Crystal record: CuInSiTe3Se (P1)

CuInSiTe3Se was derived from AgInSnTe4 (I-4; itself a constructed crystal) by replacing 25% of the Te by Se in an ordered pattern, then replacing Ag by Cu, then replacing Sn by Si.

Method
Our DFT code relaxed the cell in r2SCAN, with our DFT code's soft PAW datasets, plane waves to 500 eV, Gaussian smearing of 0.1 eV. A copy was also relaxed with the hybrid HSE06 (our DFT code) and PBEsol (our DFT code).

Computing times, on virtual CPUs of a shared AMD EPYC server
Method | k-points | One run
r2SCAN (our DFT code) | 7×7×9 | 5.3 min on 2 CPUs
PBEsol (our DFT code) | 7×7×9 | 3.4 min on 2 CPUs
SCAN+rVV10 (VASP) | 7×7×9 | not given
HSE06 (our DFT code) | 7×7×9 | 2.4 min on 12 CPUs
One run is the wall time to compute the 7-atom cell from scratch, at fixed geometry with those k-points, plus any analysis of its bands, orbitals and charges, which differs between methods.

Spin-orbit coupling is left out of the properties listed below, though the crystal holds Te.

Structure
data_CuInSiTe3Se
_symmetry_space_group_name_H-M 'P1'
_symmetry_Int_Tables_number 1
_cell_length_a 5.84
_cell_length_b 5.869
_cell_length_c 7.2
_cell_angle_alpha 66.89
_cell_angle_beta 66.08
_cell_angle_gamma 89.53
loop_
_atom_site_label
_atom_site_fract_x
_atom_site_fract_y
_atom_site_fract_z
Cu1 0.0059 0.992 0.0058
In1 0.2477 0.7438 0.4907
Si1 0.4862 0.5054 0.0075
Se1 0.1243 0.6075 0.2295
Te1 0.8347 0.893 0.7588
Te2 0.6442 0.1624 0.2529
Te3 0.407 0.3459 0.7548

Properties
Band gap (eV): r2SCAN gives 1.17, HSE06 gives 1.77, PBEsol gives 0.76
Formation energy (eV/atom): r2SCAN gives −0.304, HSE06 gives −0.338, PBEsol gives −0.194
Volume per atom (Å³): r2SCAN gives 29.16, HSE06 gives 29.23, PBEsol gives 27.91
Harmonic-mean electron mass (m_e): r2SCAN gives 0.302
Harmonic-mean hole mass (m_e): r2SCAN gives 0.28, HSE06 gives 0.29

In r2SCAN the valence edge is mainly Te p and Cu d.

Stability
At 0 K, r2SCAN finds no imaginary vibration at the zone centre.